Relaxed crystal structures

CrCl2F (Immm), relaxed in r2SCAN+U+rVV10:
{"group": "Immm", "cell": {"a": 3.397, "b": 3.817, "c": 11.603}, "sites": [["Cr", "2a", 0, 0, 0], ["Cl", "4j", 0.5, 0, 0.1397], ["F", "2d", 0.5, 0, 0.5]]}

CrRuCl6 (R3), relaxed in r2SCAN+U+rVV10:
{"group": "R3", "cell": {"a": 5.98, "c": 17.16}, "sites": [["Cr", "3a", 0, 0, 0.3335], ["Ru", "3a", 0, 0, 0.6665], ["Cl", "9b", 0.3504, -0.0005, 0.0779], ["Cl", "9b", 0.6484, 0.998, 0.9221]]}

CrRhCl6 (R3), relaxed in r2SCAN+U+rVV10:
{"group": "R3", "cell": {"a": 5.945, "c": 17.188}, "sites": [["Cr", "3a", 0, 0, 0.3335], ["Rh", "3a", 0, 0, 0.6664], ["Cl", "9b", 0.3505, 0.0016, 0.0775], ["Cl", "9b", 0.6498, 0.9999, 0.9224]]}

CrCl2 (C2/m), relaxed in r2SCAN+U+rVV10:
{"group": "C2/m", "cell": {"a": 6.83, "b": 3.442, "c": 5.79, "beta": 94.1}, "sites": [["Cr", "2a", 0, 0, 0], ["Cl", "4i", 0.6478, 0, 0.2415]]}

CrICl (Cm), relaxed in r2SCAN+U+rVV10:
{"group": "Cm", "cell": {"a": 7.4, "b": 3.702, "c": 6.24, "beta": 95}, "sites": [["Cr", "2a", 0, 0, 0], ["Cl", "2a", 0.6275, 0, 0.2159], ["I", "2a", 0.334, 0, 0.729]]}

Ni2CrCl6 (C2/m), relaxed in r2SCAN+U+rVV10:
{"group": "C2/m", "cell": {"a": 18.764, "b": 3.468, "c": 5.759, "beta": 92.13}, "sites": [["Cr", "2a", 0, 0, 0], ["Ni", "4i", 0.6699, 0, 0.9851], ["Cl", "4i", 0.5608, 0, 0.2228], ["Cl", "4i", 0.1185, 0, 0.7502], ["Cl", "4i", 0.2215, 0, 0.2261]]}

Cr2Br3Cl3 (R3), relaxed in r2SCAN+U+rVV10:
{"group": "R3", "cell": {"a": 6.174, "c": 17.797}, "sites": [["Cr", "3a", 0, 0, 0.3335], ["Cr", "3a", 0, 0, 0.6664], ["Cl", "9b", 0.3651, 0.0008, 0.0741], ["Br", "9b", 0.6567, 0.9991, 0.9184]]}

CoCrCl6 (R3), relaxed in r2SCAN+U+rVV10:
{"group": "R3", "cell": {"a": 5.854, "c": 17.112}, "sites": [["Cr", "3a", 0, 0, 0.3335], ["Co", "3a", 0, 0, 0.6665], ["Cl", "9b", 0.3592, 0.0122, 0.076], ["Cl", "9b", 0.651, 0.0107, 0.9237]]}

CoCr3Cl12 (P2), relaxed in r2SCAN+U+rVV10:
{"group": "P2", "cell": {"a": 5.92, "b": 10.254, "c": 6.056, "beta": 108.38}, "sites": [["Co", "1a", 0, 0.1667, 0], ["Cr", "1a", 0, 0.8372, 0], ["Cr", "1c", 0.5, 0.3306, 0], ["Cr", "1c", 0.5, 0.6669, 0], ["Cl", "2e", 0.2189, 0.0071, 0.2275], ["Cl", "2e", 0.7582, 0.1735, 0.2261], ["Cl", "2e", 0.2426, 0.3193, 0.2253], ["Cl", "2e", 0.7199, 0.4989, 0.2358], ["Cl", "2e", 0.7498, 0.8258, 0.2327], ["Cl", "2e", 0.2496, 0.678, 0.2321]]}

CoCr3Cl12 (R-3), relaxed in r2SCAN+U+rVV10:
{"group": "R-3", "cell": {"a": 11.84, "c": 17.207}, "sites": [["Co", "6c", 0, 0, 0.333], ["Cr", "18f", 0.1678, 0.3364, -0.0003], ["Cl", "18f", 0.1789, -0.0001, 0.0778], ["Cl", "18f", 0.6746, -0.0011, 0.0784], ["Cl", "18f", 0.1794, 0.5063, 0.0752], ["Cl", "18f", 0.6739, 0.4935, 0.076]]}

CoCr3Cl12 (C2/m), relaxed in r2SCAN+U+rVV10:
{"group": "C2/m", "cell": {"a": 11.849, "b": 20.49, "c": 6.062, "beta": 108.5}, "sites": [["Co", "4g", 0, 0.0815, 0], ["Cr", "4g", 0, 0.4167, 0], ["Cr", "8j", 0.2476, 0.1658, 0], ["Cl", "4i", 0.1066, 0, 0.2201], ["Cl", "4i", 0.6124, 0, 0.2347], ["Cl", "8j", 0.3603, 0.2495, 0.2354], ["Cl", "8j", 0.3751, 0.0874, 0.2327], ["Cl", "8j", 0.8792, 0.0863, 0.2262], ["Cl", "8j", 0.1198, 0.1585, 0.2257], ["Cl", "8j", 0.6271, 0.1619, 0.2322]]}
